Relaxed structures from a DFT study of these cases:
- a Ga dangling bond (backed by two As and one O) with added H near the interface of Al2O3 on Ga-terminated GaAs(001)
- a Ga dangling bond (backed by two As and one O) near the interface of Al2O3 on Ga-terminated GaAs(001)

They can include metastable forms and reference structures, such as a clean host or a free molecule. Learned potentials proposed many of the starting structures, and made any amorphous part.

A periodic cell (Al56As48Ga56H3O95, charge +1), relaxed in r2SCAN:
258
Lattice="11.3358 0 0 0 11.3358 0 -0.0466 0.1965 31.2178" pbc="T T T"
Ga 8.677 8.697 0.156
Ga 2.595 8.819 0.222
Ga 8.171 2.74 0.252
O 1.728 4.075 0.268
Ga 5.799 5.502 0.314
Ga 0.146 11.251 0.306
Ga 5.277 0.463 0.485
Ga 2.872 2.895 0.984
As 9.83 4.284 1.372
As 1.286 7.143 1.45
As 7.073 7.263 1.48
As 4.114 10.05 1.706
As 9.91 10.054 1.735
As 1.349 1.322 1.918
As 6.979 1.447 1.866
As 4.381 4.436 1.951
Ga 8.472 5.734 2.887
Ga 11.232 2.96 2.977
Ga 2.698 5.832 3.017
Ga 0.001 8.532 3.014
Ga 5.625 8.6 2.988
Ga 8.464 0.04 3.186
Ga 5.712 2.945 3.309
Ga 2.798 11.339 3.296
As 1.344 4.337 4.442
As 9.905 7.105 4.394
As 4.159 7.231 4.449
As 9.859 1.557 4.501
As 7.152 4.412 4.543
As 7.01 9.953 4.527
As 4.219 1.497 4.614
As 1.333 9.917 4.582
Ga 5.538 5.737 5.819
Ga 8.549 8.562 5.813
Ga 11.268 0.097 5.905
Ga 2.747 2.937 5.931
Ga 11.288 5.734 5.891
Ga 5.657 0.084 5.985
Ga 8.489 2.943 5.966
Ga 2.769 8.551 5.976
As 7.231 6.956 7.139
As 1.339 1.503 7.349
As 4.188 4.359 7.331
As 9.862 9.996 7.321
As 7.047 1.537 7.369
As 9.92 4.319 7.373
As 1.337 7.153 7.361
As 4.15 10.043 7.365
H 6.493 7.967 8.027
Ga 8.466 0.099 8.737
Ga 2.735 0.118 8.803
Ga 5.595 2.939 8.773
Ga 11.283 2.895 8.798
Ga 8.511 5.672 8.825
Ga 2.76 5.754 8.753
Ga 11.28 8.607 8.777
Ga 5.3 8.89 9.126
As 4.189 1.516 10.192
As 9.853 1.477 10.214
As 1.365 4.337 10.164
As 7.01 4.333 10.223
As 9.842 7.199 10.186
As 1.351 10.008 10.238
As 7.073 10.078 10.233
As 4.117 7.153 10.273
Ga 5.622 0.135 11.646
Ga 2.748 2.924 11.587
Ga 8.405 2.865 11.642
Ga 11.292 5.772 11.56
Ga 8.434 8.593 11.648
Ga 11.279 0.1 11.671
Ga 5.627 5.787 11.658
Ga 2.73 8.604 11.74
As 9.894 4.317 12.926
As 4.144 4.349 12.965
As 1.374 1.541 13.059
As 6.997 1.481 13.133
As 1.302 7.123 13.082
As 6.981 7.26 13.072
As 4.249 10.044 13.06
As 9.871 9.981 13.066
Ga 8.49 5.759 14.255
Ga 5.481 2.962 14.429
Ga 2.876 0.173 14.453
Ga 11.275 2.99 14.451
Ga 2.775 5.703 14.466
Ga 11.293 8.596 14.53
Ga 8.429 11.316 14.521
Ga 5.535 8.618 14.629
As 6.992 4.453 15.585
As 9.87 1.497 15.807
As 9.827 7.043 15.834
As 1.579 9.974 15.787
As 3.992 7.194 15.911
As 4.115 1.651 15.999
As 1.355 4.317 15.965
As 7.082 9.957 16.104
Ga 8.222 2.902 16.895
Ga 0.22 0.198 16.982
Ga 5.614 5.822 17.054
Ga 5.812 0.406 17.237
Ga 0.163 5.985 17.332
Ga 8.204 8.015 17.361
Ga 2.376 2.723 17.619
Ga 2.637 8.594 17.712
O 6.994 1.788 17.883
O 0.895 7.691 17.903
H 5.028 4.743 18.03
O 6.66 7.158 17.956
O 1.287 1.24 18.192
O 11.163 10.413 18.429
O 8.707 3.707 18.453
O 4.314 8.404 18.642
O 4.782 11.245 18.697
Al 11.097 8.708 18.821
O 11.255 5.092 18.927
O 9.424 8.005 18.867
O 2.83 3.891 19
O 2.318 9.984 19.221
Al 7.542 2.435 19.505
Al 5.816 7.623 19.549
Al 1.115 11.294 19.567
Al 10.03 3.879 19.679
Al 4.027 9.758 19.795
Al 5.206 0.798 20.121
O 6.388 3.782 20.079
Al 4.387 4.051 20.09
Al 1.385 4.759 20.131
O 4.915 6.06 20.215
O 6.92 0.763 20.316
O 9.135 2.31 20.305
O 0.344 3.173 20.345
O 1.881 6.609 20.28
O 7.339 6.912 20.404
O 6.074 9.315 20.428
Al 8.88 7.686 20.592
O -0.02 8.604 20.594
O 4.351 2.24 20.705
Al 7.239 5.199 20.809
O 10.899 11.284 20.775
O 9.051 4.916 20.862
O 1.859 0.888 21.003
Al 3.465 6.7 21.042
O 8.736 9.367 21.119
O 3.841 8.449 21.163
Al 7.334 10.505 21.202
O 4.28 11.021 21.191
O 3.076 4.66 21.273
Al 9.742 1.132 21.355
Al 0.576 7.079 21.415
Al 10.402 9.807 21.6
Al 0.902 2.215 21.669
O 0.317 5.294 21.658
Al 3.385 1.194 21.837
O 9.893 7.135 22.055
O 8.572 0.245 22.225
Al 5.021 9.28 22.256
Al 9.998 5.261 22.399
O 6.763 5.207 22.525
O 10.774 1.85 22.621
O 2.175 2.738 22.817
O 6.473 10.332 22.841
O 3.547 6.554 22.914
Al 2.98 4.486 23.032
O 1.056 7.685 23.024
O 6.042 7.873 23.03
O 6.681 2.108 23.258
O 9.029 3.854 23.315
Al 5.394 6.187 23.322
O 10.754 9.691 23.332
O 3.991 0.849 23.47
Al 7.237 3.793 23.504
O 4.631 4.371 23.613
O 3.728 9.404 23.611
Al 7.664 0.347 23.756
Al 10.654 7.619 23.835
Al 2.652 7.917 23.801
Al 9.849 2.457 24.007
O 10.643 5.822 24.032
Al 7.146 8.856 24.084
O 1.496 0.689 24.285
Al 5.344 1.62 24.275
Al 0.383 10.671 24.479
Al 3.083 10.893 24.469
Al 1.547 2.569 24.617
O 2.033 4.44 24.562
O 8.249 10.189 24.567
O 8.779 7.807 24.682
O 8.766 1.394 24.843
O 11.167 3.081 24.966
O 1.763 9.689 25.028
O 5.3 6.281 25.078
O 6.426 0.498 25.213
O 6.818 4.206 25.153
Al 5.006 4.452 25.401
Al 10.88 4.801 25.404
O 4.686 2.647 25.519
O 2.331 7.181 25.477
Al 9.482 9.384 25.508
O 11.021 8.166 25.581
O 6.119 8.951 25.618
O 10.609 10.779 25.83
Al 2.253 5.459 26.019
O 3.991 11.39 25.951
Al 1.337 8.459 26.24
O 9.399 5.123 26.337
Al 5.859 7.33 26.34
Al 7.796 1.154 26.42
O 2.039 2.304 26.381
Al 5.655 10.519 26.368
Al 8.971 7.093 26.501
Al 3.714 1.729 26.608
Al 7.608 4.567 26.702
O 3.761 4.86 26.655
O 0.635 5.23 26.746
O 7.346 6.499 26.814
O 7.935 2.784 27.046
O 8.877 8.906 27.101
O 4.619 7.223 27.586
Al 10.547 11.088 27.558
O 6.683 11.494 27.617
O 9.08 0.68 27.81
Al 0.876 2.296 27.777
O 6.068 4.522 27.806
O 2.099 9.007 27.764
O 4.845 9.829 27.85
O 0.712 0.551 28.024
O 10.689 3.157 27.995
O 9.956 6.911 27.999
Al 10.418 5.169 28.098
O 4.365 1.68 28.223
Al 4.528 5.528 28.264
Al 9.028 2.655 28.433
Al 3.761 8.532 28.391
O 11.018 9.696 28.513
O 8.656 4.509 28.772
Al 9.667 8.543 28.759
Al 4.853 11.313 28.763
Al 1.437 10.351 28.912
O 1.869 2.827 29.134
O 3.083 5.347 29.165
Al 7.707 11.452 29.214
Al 6.977 4.865 29.29
O 3.041 11.284 29.294
Al 3.152 1.711 29.536
O 0.126 5.346 29.581
O 5.721 6.053 29.729
O 8.436 9.838 29.716
Al 1.733 4.562 29.806
O 8.3 1.844 29.883
O 3.547 8.466 30.075
O 6.023 11.444 30.088
H 10.789 0.964 30.401
O 9.796 7.721 30.472
O 1.189 10.137 30.703
O 6.908 4.22 30.926
O 3.95 1.963 31.065
Ga 10.87 6.257 31.125

A periodic cell (Al56As48Ga56H3O95, charge +1), relaxed in r2SCAN:
258
Lattice="11.3358 0 0 0 11.3358 0 -0.0466 0.1965 31.2178" pbc="T T T"
Ga 8.671 8.704 0.151
Ga 2.581 8.828 0.224
Ga 8.163 2.748 0.251
O 1.72 4.087 0.263
Ga 5.793 5.513 0.31
Ga 0.139 11.262 0.302
Ga 5.274 0.479 0.483
Ga 2.868 2.909 0.977
As 9.819 4.3 1.366
As 1.266 7.158 1.462
As 7.071 7.272 1.473
As 4.112 10.061 1.697
As 9.901 10.067 1.729
As 1.343 1.337 1.909
As 6.968 1.466 1.872
As 4.373 4.45 1.945
Ga 8.459 5.739 2.892
Ga 11.231 2.985 2.959
Ga 2.696 5.85 3.016
Ga 11.307 8.545 3.028
Ga 5.627 8.614 2.98
Ga 8.456 0.049 3.181
Ga 2.798 0.021 3.282
Ga 5.706 2.975 3.317
As 1.334 4.357 4.44
As 9.855 7.13 4.416
As 4.185 7.226 4.433
As 9.849 1.588 4.476
As 7.009 9.963 4.525
As 4.212 1.517 4.606
As 7.141 4.439 4.56
As 1.333 9.932 4.567
Ga 11.279 0.148 5.855
Ga 2.746 2.959 5.922
Ga 5.595 5.805 5.877
Ga 11.252 5.752 5.869
Ga 8.451 8.518 5.878
Ga 2.831 8.593 5.927
Ga 5.637 0.085 5.969
Ga 8.478 2.955 5.959
As 1.347 1.514 7.341
As 4.196 4.372 7.317
As 1.404 7.135 7.299
As 7.007 7.178 7.35
As 9.842 10.05 7.256
As 7.051 1.524 7.361
As 9.889 4.353 7.369
As 4.205 10.013 7.373
Ga 0.254 8.9 8.47
Ga 5.583 2.924 8.75
Ga 8.346 5.666 8.73
Ga 2.799 0.121 8.764
Ga 8.468 0.098 8.764
Ga 11.271 2.914 8.777
Ga 2.81 5.766 8.777
Ga 5.613 8.6 8.788
H 10.396 7.934 9.493
As 1.375 4.335 10.14
As 4.2 1.51 10.189
As 9.857 1.494 10.204
As 6.978 4.3 10.226
As 4.191 7.195 10.206
As 7.048 10.024 10.167
As 1.407 10.053 10.251
As 9.606 6.963 10.395
Ga 5.633 0.082 11.596
Ga 8.393 2.85 11.637
Ga 2.744 2.911 11.574
Ga 0.002 5.698 11.615
Ga 5.589 5.779 11.631
Ga 11.26 0.111 11.66
Ga 2.794 8.573 11.69
Ga 8.338 8.636 11.705
As 9.878 4.287 12.949
As 4.133 4.337 12.959
As 4.252 10.033 13.048
As 6.984 1.448 13.107
As 1.369 1.531 13.052
As 1.326 7.133 13.06
As 6.932 7.236 13.097
As 9.871 9.973 13.06
Ga 8.477 5.754 14.262
Ga 2.875 0.161 14.439
Ga 5.477 2.939 14.408
Ga 11.266 2.963 14.465
Ga 2.768 5.691 14.461
Ga 11.298 8.587 14.519
Ga 8.42 11.308 14.513
Ga 5.506 8.605 14.643
As 6.979 4.433 15.577
As 9.859 1.477 15.813
As 9.825 7.04 15.826
As 1.579 9.965 15.78
As 3.972 7.175 15.924
As 4.11 1.64 15.988
As 1.346 4.308 15.961
As 7.072 9.947 16.099
Ga 8.215 2.893 16.893
Ga 0.219 0.185 16.978
Ga 5.608 5.804 17.054
Ga 5.806 0.4 17.232
Ga 0.155 5.978 17.328
Ga 8.197 8.009 17.355
Ga 2.371 2.716 17.614
Ga 2.629 8.583 17.714
O 6.986 1.782 17.881
O 6.654 7.145 17.949
O 0.885 7.685 17.899
H 5.027 4.725 18.033
O 1.284 1.232 18.186
O 8.701 3.703 18.447
O 11.159 10.405 18.426
O 4.311 8.4 18.636
O 4.775 11.241 18.691
Al 11.088 8.701 18.817
O 11.248 5.087 18.923
O 9.415 8 18.862
O 2.823 3.886 18.994
O 2.314 9.977 19.217
Al 7.535 2.43 19.503
Al 5.809 7.617 19.543
Al 1.11 11.287 19.564
Al 10.023 3.875 19.675
Al 4.025 9.754 19.79
Al 5.199 0.795 20.115
O 6.383 3.779 20.077
Al 4.38 4.05 20.083
Al 1.378 4.756 20.128
O 4.906 6.056 20.207
O 6.913 0.76 20.313
O 9.129 2.307 20.301
O 0.337 3.169 20.341
O 1.874 6.607 20.275
O 7.331 6.908 20.4
O 6.069 9.313 20.42
Al 8.871 7.684 20.589
O -0.028 8.601 20.59
O 4.344 2.238 20.698
Al 7.233 5.195 20.806
O 10.892 11.281 20.769
O 9.045 4.913 20.857
O 1.852 0.884 21
Al 3.458 6.697 21.037
O 8.729 9.365 21.113
O 3.837 8.445 21.157
Al 7.326 10.502 21.198
O 4.274 11.018 21.186
O 3.069 4.658 21.267
Al 9.736 1.129 21.352
Al 0.569 7.077 21.411
Al 10.395 9.805 21.596
Al 0.895 2.212 21.665
O 0.31 5.292 21.653
Al 3.379 1.191 21.832
O 9.884 7.133 22.051
O 8.565 0.243 22.221
Al 5.014 9.278 22.253
Al 9.991 5.259 22.395
O 6.757 5.207 22.521
O 10.767 1.847 22.617
O 2.168 2.737 22.813
O 6.465 10.33 22.836
O 3.54 6.553 22.909
Al 2.973 4.484 23.027
O 1.048 7.684 23.019
O 6.035 7.872 23.026
O 6.674 2.107 23.254
O 9.022 3.853 23.311
Al 5.387 6.186 23.319
O 10.748 9.691 23.327
O 3.985 0.847 23.465
Al 7.23 3.793 23.502
O 4.625 4.371 23.608
O 3.72 9.403 23.606
Al 7.657 0.347 23.752
Al 10.646 7.618 23.832
Al 2.644 7.916 23.797
Al 9.842 2.456 24.003
O 10.636 5.822 24.028
Al 7.138 8.857 24.081
O 1.489 0.69 24.28
Al 5.336 1.619 24.271
Al 0.376 10.671 24.474
Al 3.076 10.892 24.465
Al 1.54 2.57 24.614
O 2.027 4.44 24.557
O 8.243 10.189 24.563
O 8.772 7.808 24.679
O 8.758 1.395 24.839
O 11.159 3.082 24.962
O 1.756 9.69 25.023
O 6.81 4.208 25.15
O 5.292 6.282 25.074
O 6.419 0.498 25.209
Al 4.998 4.453 25.398
Al 10.871 4.802 25.401
O 4.678 2.647 25.514
O 2.323 7.182 25.472
Al 9.476 9.386 25.504
O 11.014 8.169 25.577
O 6.11 8.954 25.615
O 10.602 10.782 25.826
O 3.984 11.39 25.947
Al 2.245 5.459 26.015
Al 1.33 8.461 26.237
O 9.39 5.127 26.332
Al 5.85 7.333 26.336
Al 7.789 1.156 26.417
O 2.031 2.306 26.377
Al 5.648 10.52 26.368
Al 8.962 7.096 26.498
Al 3.706 1.73 26.604
Al 7.6 4.57 26.7
O 3.753 4.861 26.65
O 0.627 5.232 26.741
O 7.337 6.502 26.81
O 7.928 2.787 27.041
O 8.868 8.909 27.096
O 4.609 7.228 27.582
Al 10.541 11.092 27.553
O 6.677 11.497 27.614
O 9.074 0.685 27.807
Al 0.868 2.301 27.774
O 6.059 4.525 27.802
O 2.092 9.013 27.759
O 4.838 9.833 27.851
O 0.705 0.556 28.02
O 10.681 3.163 27.992
O 9.947 6.915 27.994
Al 10.409 5.173 28.096
O 4.358 1.684 28.218
Al 4.519 5.532 28.26
Al 9.02 2.659 28.43
Al 3.752 8.535 28.391
O 11.011 9.7 28.506
O 8.646 4.514 28.765
Al 9.66 8.548 28.755
Al 4.846 11.317 28.763
Al 1.43 10.356 28.909
O 1.862 2.834 29.129
O 3.071 5.356 29.156
Al 7.7 11.458 29.212
Al 6.968 4.87 29.286
O 3.033 11.29 29.292
Al 3.145 1.718 29.532
O 0.116 5.353 29.577
O 5.712 6.059 29.723
O 8.429 9.845 29.711
Al 1.723 4.571 29.801
O 8.292 1.851 29.88
O 3.527 8.469 30.073
O 6.018 11.454 30.086
H 10.78 0.972 30.395
O 9.792 7.73 30.467
O 1.179 10.146 30.699
O 6.901 4.228 30.923
O 3.945 1.976 31.058
Ga 10.864 6.267 31.122

A periodic cell (Al56As48Ga56H3O95, net moment 1 μB), relaxed in r2SCAN:
258
Lattice="11.3358 0 0 0 11.3358 0 -0.0466 0.1965 31.2178" pbc="T T T"
Ga 8.659 8.7 0.159
Ga 2.572 8.826 0.232
Ga 8.162 2.748 0.262
O 1.732 4.09 0.255
Ga 5.789 5.505 0.324
Ga 0.13 11.261 0.313
Ga 5.269 0.479 0.495
Ga 2.863 2.909 0.99
As 9.818 4.291 1.378
As 1.259 7.153 1.46
As 7.059 7.267 1.483
As 4.098 10.062 1.701
As 9.891 10.062 1.733
As 1.336 1.336 1.917
As 6.963 1.472 1.88
As 4.368 4.448 1.961
Ga 8.459 5.734 2.905
Ga 11.221 2.969 2.993
Ga 2.687 5.849 3.033
Ga 11.303 8.539 3.035
Ga 5.597 8.605 2.993
Ga 8.448 0.05 3.189
Ga 5.703 2.982 3.344
Ga 2.787 11.352 3.298
As 9.867 7.112 4.418
As 9.848 1.561 4.504
As 1.332 4.35 4.453
As 4.154 7.232 4.459
As 6.987 9.964 4.511
As 4.207 1.512 4.618
As 7.147 4.447 4.582
As 1.319 9.928 4.577
Ga 8.489 8.568 5.835
Ga 11.274 0.114 5.915
Ga 2.748 2.957 5.947
Ga 11.27 5.745 5.908
Ga 5.599 5.834 5.904
Ga 5.623 0.073 5.989
Ga 8.472 2.939 5.972
Ga 2.767 8.571 5.969
As 4.203 4.376 7.334
As 9.869 10.011 7.3
As 1.351 1.506 7.361
As 7.039 1.517 7.369
As 9.897 4.319 7.375
As 1.345 7.15 7.36
As 4.161 10.009 7.374
As 7.179 7.323 7.529
H 8.103 8.239 8.481
Ga 2.752 0.083 8.794
Ga 8.454 0.067 8.751
Ga 5.584 2.924 8.767
Ga 11.272 2.892 8.796
Ga 2.772 5.749 8.77
Ga 8.476 5.659 8.833
Ga 5.524 8.63 8.843
Ga 11.266 8.593 8.765
As 4.188 1.495 10.19
As 9.848 1.466 10.21
As 1.363 4.324 10.162
As 7 4.3 10.234
As 4.146 7.173 10.229
As 9.859 7.163 10.197
As 1.348 9.992 10.228
As 7.027 10.031 10.19
Ga 5.634 0.096 11.61
Ga 8.404 2.844 11.643
Ga 2.748 2.907 11.575
Ga 5.604 5.783 11.626
Ga 11.311 5.762 11.567
Ga 8.427 8.594 11.602
Ga 11.279 0.085 11.656
Ga 2.758 8.588 11.697
As 9.894 4.307 12.923
As 4.142 4.338 12.957
As 6.981 7.249 13.046
As 4.251 10.033 13.048
As 1.372 1.528 13.053
As 6.988 1.454 13.123
As 1.327 7.12 13.074
As 9.866 9.965 13.052
Ga 8.484 5.753 14.24
Ga 2.878 0.16 14.437
Ga 5.483 2.946 14.411
Ga 11.27 2.976 14.441
Ga 2.776 5.691 14.457
Ga 11.297 8.584 14.506
Ga 8.427 11.302 14.503
Ga 5.539 8.602 14.601
As 6.989 4.441 15.577
As 9.865 1.484 15.801
As 9.825 7.038 15.824
As 1.575 9.967 15.779
As 4 7.179 15.904
As 4.112 1.643 15.992
As 1.35 4.308 15.959
As 7.079 9.947 16.094
Ga 8.218 2.891 16.885
Ga 0.218 0.191 16.974
Ga 5.619 5.808 17.05
Ga 5.807 0.396 17.223
Ga 0.157 5.977 17.32
Ga 8.203 8.013 17.347
Ga 2.373 2.72 17.605
Ga 2.644 8.577 17.68
O 6.986 1.781 17.883
O 0.899 7.679 17.9
H 5.033 4.738 18.043
O 6.663 7.149 17.955
O 1.282 1.238 18.19
O 8.702 3.697 18.449
O 11.159 10.409 18.428
O 4.312 8.397 18.643
O 4.781 11.231 18.69
Al 11.101 8.702 18.811
O 11.249 5.088 18.925
O 9.425 8.003 18.862
O 2.82 3.887 18.999
O 2.311 9.982 19.218
Al 7.54 2.435 19.497
Al 5.816 7.621 19.54
Al 1.112 11.292 19.556
Al 10.025 3.877 19.674
Al 4.013 9.753 19.786
Al 5.206 0.79 20.107
O 6.387 3.781 20.081
Al 4.383 4.049 20.077
Al 1.381 4.754 20.121
O 4.918 6.062 20.217
O 6.918 0.758 20.316
O 9.128 2.311 20.309
O 0.337 3.171 20.346
O 1.88 6.603 20.278
O 7.339 6.913 20.405
O 6.072 9.309 20.435
Al 8.88 7.689 20.583
O -0.02 8.601 20.588
O 4.349 2.234 20.691
Al 7.233 5.201 20.806
O 10.895 11.286 20.772
O 9.046 4.916 20.858
O 1.855 0.886 21.002
Al 3.464 6.699 21.037
O 8.736 9.369 21.114
O 3.828 8.45 21.162
Al 7.331 10.504 21.2
O 4.279 11.017 21.186
O 3.081 4.658 21.27
Al 9.737 1.131 21.354
Al 0.575 7.077 21.409
Al 10.404 9.805 21.591
Al 0.898 2.213 21.667
O 0.314 5.293 21.655
Al 3.386 1.188 21.825
O 9.889 7.137 22.05
O 8.566 0.247 22.226
Al 5.017 9.282 22.245
Al 9.994 5.263 22.392
O 6.759 5.21 22.524
O 10.769 1.848 22.621
O 2.166 2.744 22.816
O 6.468 10.333 22.84
O 3.542 6.555 22.911
Al 2.976 4.487 23.028
O 1.051 7.686 23.019
O 6.034 7.876 23.029
O 6.674 2.112 23.258
O 9.023 3.856 23.312
Al 5.389 6.189 23.32
O 10.751 9.694 23.325
O 3.985 0.853 23.463
Al 7.232 3.798 23.505
O 4.627 4.373 23.614
O 3.723 9.408 23.606
Al 7.657 0.35 23.754
Al 10.648 7.621 23.827
Al 2.648 7.92 23.795
Al 9.843 2.458 24.004
O 10.636 5.826 24.028
Al 7.135 8.863 24.083
O 1.489 0.693 24.281
Al 5.336 1.624 24.274
Al 0.377 10.675 24.473
Al 3.077 10.896 24.463
Al 1.54 2.575 24.613
O 2.027 4.445 24.558
O 8.243 10.192 24.566
O 8.77 7.811 24.679
O 8.759 1.397 24.84
O 11.159 3.086 24.963
O 1.757 9.693 25.021
O 5.295 6.287 25.075
O 6.418 0.5 25.21
O 6.814 4.213 25.153
Al 5.003 4.456 25.403
Al 10.869 4.806 25.401
O 4.68 2.65 25.519
O 2.324 7.186 25.472
Al 9.476 9.387 25.505
O 11.014 8.172 25.573
O 6.109 8.959 25.619
O 10.603 10.783 25.825
O 3.982 11.395 25.945
Al 2.243 5.463 26.018
Al 1.33 8.465 26.234
O 9.388 5.13 26.33
Al 5.85 7.337 26.338
Al 7.79 1.155 26.419
O 2.03 2.309 26.376
Al 5.646 10.526 26.373
Al 8.96 7.098 26.499
Al 3.704 1.733 26.608
O 3.753 4.865 26.647
Al 7.601 4.571 26.709
O 0.624 5.235 26.74
O 7.336 6.506 26.815
O 7.922 2.785 27.041
O 8.867 8.911 27.096
O 4.61 7.234 27.583
Al 10.538 11.093 27.554
O 6.679 11.496 27.614
O 9.074 0.689 27.803
Al 0.864 2.303 27.774
O 6.05 4.528 27.797
O 2.087 9.017 27.757
O 4.83 9.838 27.852
O 0.702 0.558 28.019
O 10.675 3.164 27.99
O 9.946 6.918 27.992
Al 10.402 5.176 28.098
O 4.352 1.684 28.223
Al 4.509 5.538 28.261
Al 9.014 2.657 28.43
Al 3.745 8.537 28.392
O 11.006 9.7 28.507
O 8.631 4.517 28.751
Al 9.653 8.549 28.761
Al 4.832 11.316 28.775
Al 1.423 10.356 28.916
O 1.86 2.84 29.124
O 3.038 5.382 29.123
Al 7.692 11.459 29.219
Al 6.953 4.864 29.289
O 3.022 11.295 29.293
Al 3.137 1.722 29.539
O 0.101 5.348 29.581
O 5.687 6.041 29.729
O 8.422 9.844 29.71
Al 1.714 4.578 29.797
O 8.285 1.851 29.879
O 3.519 8.482 30.071
O 6.01 11.454 30.089
H 10.777 0.967 30.396
O 9.776 7.726 30.465
O 1.17 10.146 30.701
O 6.9 4.225 30.922
O 3.941 1.977 31.061
Ga 10.854 6.265 31.134
